Relaxed structures: Pmn21 Ag3PS4(100) on F-43m AlAs(110)

3 cells of Ag3PS4(100) on 6 of AlAs(110), with [010] along [1-1-2]; the film is strained by +1.3% and +0.9% in the plane and −1.0% along its normal. The learned potential PET-MAD placed the film on the substrate, for up to three pairs of terminations. DFT then relaxed up to 6 Å on each side of the interface, with the rest of the substrate held and the rest of the film rigid, and the same atoms of each slab alone.

The interface (54 Ag, 54 Al, 54 As, 18 P and 72 S atoms), relaxed in r2SCAN+rVV10:
252
Lattice="4.0073 5.6672 0 -16.0292 11.3344 0 0 0 53.76" pbc="T T F"
As -2.008 4.08 6.995
As 2 4.08 6.995
As -10.022 9.747 6.995
As -6.015 9.747 6.995
As -2.008 9.747 6.995
As -10.022 15.415 6.995
Al -4.011 5.238 7.674
Al -0.003 5.238 7.674
Al -12.025 10.905 7.674
Al -8.018 10.905 7.674
Al -4.011 10.905 7.674
Al -12.025 16.573 7.674
Al -2.003 2.849 9.117
Al 2.004 2.849 9.117
Al -10.018 8.516 9.117
Al -6.01 8.516 9.117
Al -2.003 8.516 9.117
Al -10.018 14.183 9.117
As -0.001 1.425 9.23
As -8.015 7.093 9.23
As -4.008 7.093 9.23
As -0.001 7.093 9.23
As -12.023 12.76 9.23
As -8.015 12.76 9.23
As -2.003 4.222 11.194
As 2.005 4.222 11.194
Al -4.006 5.652 11.233
Al 0.001 5.652 11.233
As -10.017 9.889 11.194
As -6.01 9.889 11.194
As -2.003 9.889 11.194
Al -12.02 11.32 11.233
Al -8.013 11.32 11.233
Al -4.006 11.32 11.233
As -10.017 15.556 11.194
Al -12.02 16.987 11.233
As 0 1.417 13.216
Al -2.004 2.834 13.216
Al 2.004 2.834 13.216
As -8.015 7.084 13.216
As -4.007 7.084 13.216
As 0 7.084 13.216
Al -10.018 8.501 13.216
Al -6.011 8.501 13.216
Al -2.004 8.501 13.216
As -12.022 12.751 13.216
As -8.015 12.751 13.216
Al -10.018 14.168 13.216
Al 0 0 15.22
As -6.011 4.25 15.22
As -2.004 4.25 15.22
As 2.004 4.25 15.22
Al -8.015 5.667 15.22
Al -4.007 5.667 15.22
Al 0 5.667 15.22
As -14.026 9.918 15.22
As -10.018 9.918 15.22
As -6.011 9.918 15.22
Al -12.022 11.334 15.22
Al -8.015 11.334 15.22
As 0 1.417 17.223
Al -2.004 2.834 17.223
Al 2.004 2.834 17.223
As -8.015 7.084 17.223
As -4.007 7.084 17.223
As 0 7.084 17.223
Al -10.018 8.501 17.223
Al -6.011 8.501 17.223
Al -2.004 8.501 17.223
As -12.022 12.751 17.223
As -8.015 12.751 17.223
Al -10.018 14.168 17.223
As -1.995 4.243 19.212
As 1.984 4.238 19.221
As -5.987 4.295 19.235
Al -3.976 5.699 19.229
Al -0.009 5.681 19.237
As -10.003 9.914 19.249
As -6.029 9.897 19.215
Al -12.016 11.326 19.216
Al -8.004 11.341 19.218
Al -4.027 11.329 19.248
As -10.02 15.574 19.231
Al -12.029 16.985 19.236
Al -1.986 2.798 21.189
Al 1.949 2.795 21.208
As -0.021 7.125 21.244
As -3.937 7.237 21.152
Al -6.069 8.459 21.2
As -12.011 12.78 21.221
As -7.968 12.799 21.191
As -0.013 1.327 21.305
As -8.061 7.007 21.321
Al -9.973 8.55 21.31
Al -1.939 8.677 21.329
Al -9.974 14.191 21.27
Al -12.064 10.961 22.816
As -2.03 4.248 23.129
Al -0.014 5.58 23.139
Al -3.972 5.794 23.077
Al -7.988 11.256 23.059
As 1.95 4.136 23.212
Al -11.945 16.669 23.164
As -6.128 9.678 23.269
Al -4.165 11.103 23.263
As -5.943 4.418 23.392
As -9.975 9.901 23.404
As -9.938 15.316 23.423
S -3.602 7.444 24.811
Ag -1.356 2.564 24.916
Ag -8.111 8.696 24.88
Ag -4.074 3.769 25.104
S -0.135 6.865 25.14
S -7.92 12.667 25.084
Ag -14.243 13.745 25.08
S 0.075 0.587 25.342
S -8.485 6.286 25.484
P -2.023 6.79 26.025
S -11.711 14.035 26.139
P -6.443 11.835 26.248
Ag -5.511 7.754 26.339
S -2.238 4.91 26.689
P -12.354 15.859 26.756
S -6.86 9.911 26.873
Ag -9.787 12.504 26.914
S 1.682 4.479 26.952
S -1.903 8.202 27.573
Ag -9.234 9.704 27.687
Ag -4.493 4.763 27.839
Ag 1.346 2.109 27.947
S -6.337 12.92 27.996
S -11.516 10.622 28.26
S -6.314 6.512 28.414
S -11.383 16.539 28.428
S -1.245 2.559 28.52
Ag 0.343 7.393 28.484
Ag -9.58 14.802 28.683
Ag -4.632 11.128 28.786
S 0.511 5.214 29.905
P -1.155 3.967 29.991
S -2.867 5.108 29.991
P -6.254 7.832 30.037
S -4.481 8.897 29.958
S -7.924 9.011 30.042
Ag -7.305 11.476 30.005
P -11.54 11.699 30.032
S -9.673 12.678 29.986
S -13.12 12.98 30.058
Ag 2.875 4.288 30.165
Ag -2.186 7.549 30.23
S -1.009 2.87 31.721
S -6.352 6.648 31.721
Ag 0.923 6.992 31.686
S -11.695 10.426 31.721
Ag -4.42 10.77 31.686
Ag -9.763 14.549 31.686
Ag 1.199 1.704 32.144
Ag -4.144 5.482 32.144
S -0.903 8.675 32.129
Ag -9.487 9.26 32.144
S -6.246 12.454 32.129
S -11.589 16.232 32.129
Ag -0.49 4.231 33.794
S 1.623 5.586 33.79
S -2.365 6.166 33.788
Ag -5.833 8.009 33.794
P -2.035 8.197 33.793
S -3.72 9.364 33.79
S -7.708 9.944 33.788
Ag -11.176 11.787 33.794
P -7.378 11.975 33.793
S -9.063 13.142 33.79
S -13.051 13.723 33.788
P -12.721 15.753 33.793
Ag 1.204 1.703 35.434
Ag -4.139 5.481 35.434
Ag -9.482 9.259 35.434
S -0.902 8.676 35.457
S -6.245 12.454 35.457
S -11.588 16.232 35.457
S -1.007 2.866 35.868
S -6.35 6.644 35.868
Ag 0.924 6.991 35.891
S -11.693 10.423 35.868
Ag -4.419 10.769 35.891
Ag -9.762 14.547 35.891
P -0.927 4.089 37.534
S 0.883 5.076 37.532
S -2.592 5.286 37.532
Ag -2.019 7.75 37.535
P -6.27 7.867 37.534
S -4.46 8.854 37.532
S -7.935 9.064 37.532
Ag -7.362 11.528 37.535
P -11.613 11.645 37.534
S -9.803 12.632 37.532
S -13.278 12.842 37.532
Ag -12.705 15.306 37.535
S -1.009 2.87 39.202
S -6.352 6.648 39.202
Ag 0.923 6.992 39.167
S -11.695 10.426 39.202
Ag -4.42 10.77 39.167
Ag -9.763 14.549 39.167
Ag 1.199 1.704 39.626
Ag -4.144 5.482 39.626
S -0.903 8.675 39.61
Ag -9.487 9.26 39.626
S -6.246 12.454 39.61
S -11.589 16.232 39.61
Ag -0.49 4.231 41.276
S 1.623 5.586 41.272
S -2.365 6.166 41.269
Ag -5.833 8.009 41.276
P -2.035 8.197 41.274
S -3.72 9.364 41.272
S -7.708 9.944 41.269
Ag -11.176 11.787 41.276
P -7.378 11.975 41.274
S -9.063 13.142 41.272
S -13.051 13.723 41.269
P -12.721 15.753 41.274
S -0.905 8.683 42.952
S -6.248 12.461 42.952
S -11.591 16.239 42.952
Ag -3.99 5.433 43.134
Ag -9.333 9.211 43.134
Ag -14.676 12.989 43.134
Ag 0.956 7.056 43.313
Ag -4.387 10.834 43.313
Ag -9.73 14.612 43.313
S -0.92 2.868 43.367
S -6.263 6.646 43.367
S -11.606 10.424 43.367
Ag -2.307 7.319 44.481
Ag -7.65 11.097 44.481
Ag -12.993 14.875 44.481
S 0.95 5.041 44.885
S -4.393 8.819 44.885
S -9.736 12.597 44.885
P -0.838 3.972 45.141
P -6.181 7.75 45.141
P -11.524 11.528 45.141
S -2.525 5.084 45.414
S -7.868 8.862 45.414
S -13.211 12.64 45.414
Ag 1.889 6.805 46.119
Ag -3.454 10.583 46.119
Ag -8.797 14.361 46.119
S -0.545 2.774 46.747
S -5.888 6.552 46.747
S -11.231 10.33 46.747

The strained slab of Pmn21 Ag3PS4(100) alone (54 Ag, 18 P and 72 S atoms), relaxed in r2SCAN+rVV10:
144
Lattice="4.0073 5.6672 0 -16.0292 11.3344 0 0 0 35.84" pbc="T T F"
S -0.643 8.238 6.858
S -5.986 12.017 6.858
S -11.329 15.795 6.859
Ag -3.709 4.652 7.459
Ag -9.052 8.431 7.459
Ag -14.395 12.208 7.459
S 1.854 5.62 8.143
S -3.489 9.398 8.143
S -8.832 13.176 8.143
P -1.893 8.151 8.44
P -7.236 11.93 8.44
P -12.58 15.708 8.441
S -2.348 6.114 8.699
S -7.691 9.892 8.7
S -13.034 13.67 8.7
Ag -0.233 4.728 9.063
Ag -5.576 8.506 9.063
Ag -10.919 12.285 9.063
S -0.895 8.582 10.231
S -6.238 12.36 10.232
S -11.581 16.138 10.232
Ag -4.168 5.356 10.328
Ag 1.081 6.947 10.318
Ag -9.511 9.134 10.328
Ag -4.262 10.725 10.318
Ag -14.854 12.912 10.328
Ag -9.605 14.503 10.318
S -0.942 2.893 10.622
S -6.285 6.671 10.622
S -11.629 10.45 10.622
S 0.886 5.181 12.237
S -4.457 8.959 12.237
S -9.8 12.737 12.237
P -0.884 4.105 12.309
S -2.531 5.315 12.328
Ag -2.118 7.833 12.333
P -6.227 7.883 12.309
S -7.874 9.093 12.328
Ag -7.461 11.611 12.333
P -11.57 11.662 12.31
S -13.217 12.871 12.328
Ag -12.804 15.39 12.333
Ag 0.975 7.007 13.94
Ag -4.368 10.785 13.94
Ag -9.711 14.563 13.94
S -0.957 2.885 13.975
S -6.3 6.663 13.975
S -11.643 10.441 13.975
Ag -4.092 5.497 14.398
S -0.851 8.69 14.383
Ag -9.435 9.275 14.398
S -6.194 12.469 14.383
Ag -14.779 13.053 14.398
S -11.537 16.247 14.383
Ag -0.438 4.246 16.049
S 1.675 5.601 16.044
S -2.313 6.181 16.042
Ag -5.781 8.024 16.049
P -1.983 8.212 16.047
S -3.668 9.379 16.044
S -7.656 9.96 16.042
Ag -11.124 11.802 16.049
P -7.326 11.99 16.047
S -9.011 13.157 16.044
S -12.999 13.738 16.042
P -12.669 15.768 16.047
Ag -4.087 5.496 17.688
S -0.85 8.691 17.711
Ag -9.43 9.274 17.688
S -6.193 12.469 17.711
Ag -14.773 13.052 17.688
S -11.536 16.247 17.711
S -0.955 2.881 18.122
S -6.298 6.66 18.122
Ag 0.976 7.006 18.145
S -11.641 10.438 18.122
Ag -4.367 10.784 18.145
Ag -9.71 14.562 18.145
P -0.875 4.104 19.788
S 0.935 5.091 19.786
S -2.54 5.301 19.786
Ag -1.967 7.765 19.789
P -6.218 7.882 19.788
S -4.408 8.869 19.786
S -7.883 9.079 19.786
Ag -7.31 11.543 19.789
P -11.561 11.66 19.788
S -9.751 12.647 19.786
S -13.226 12.857 19.786
Ag -12.653 15.321 19.789
Ag 0.975 7.007 21.421
Ag -4.368 10.785 21.421
Ag -9.711 14.563 21.421
S -0.957 2.885 21.456
S -6.3 6.663 21.456
S -11.643 10.441 21.456
Ag -4.092 5.497 21.88
S -0.851 8.69 21.864
Ag -9.435 9.275 21.88
S -6.194 12.469 21.864
Ag -14.779 13.053 21.88
S -11.537 16.247 21.864
Ag -0.438 4.246 23.53
S 1.675 5.601 23.526
S -2.313 6.181 23.523
Ag -5.781 8.024 23.53
P -1.983 8.212 23.528
S -3.668 9.379 23.526
S -7.656 9.96 23.523
Ag -11.124 11.802 23.53
P -7.326 11.99 23.528
S -9.011 13.157 23.526
S -12.999 13.738 23.523
P -12.669 15.768 23.528
S -0.853 8.698 25.206
S -6.196 12.476 25.206
S -11.539 16.254 25.206
Ag -3.938 5.448 25.388
Ag -9.281 9.226 25.388
Ag -14.624 13.004 25.388
S -0.868 2.883 25.621
S -6.211 6.661 25.621
Ag 1.008 7.071 25.567
S -11.554 10.439 25.621
Ag -4.335 10.849 25.567
Ag -9.678 14.627 25.567
Ag -2.255 7.334 26.735
Ag -7.598 11.112 26.735
Ag -12.941 14.89 26.735
S 1.002 5.056 27.139
S -4.341 8.834 27.139
S -9.684 12.612 27.139
P -0.786 3.987 27.395
P -6.129 7.765 27.395
P -11.472 11.543 27.395
S -2.473 5.099 27.668
S -7.816 8.877 27.668
S -13.16 12.655 27.668
Ag 1.941 6.82 28.373
Ag -3.402 10.598 28.373
Ag -8.745 14.376 28.373
S -0.493 2.789 29.001
S -5.836 6.567 29.001
S -11.179 10.345 29.001
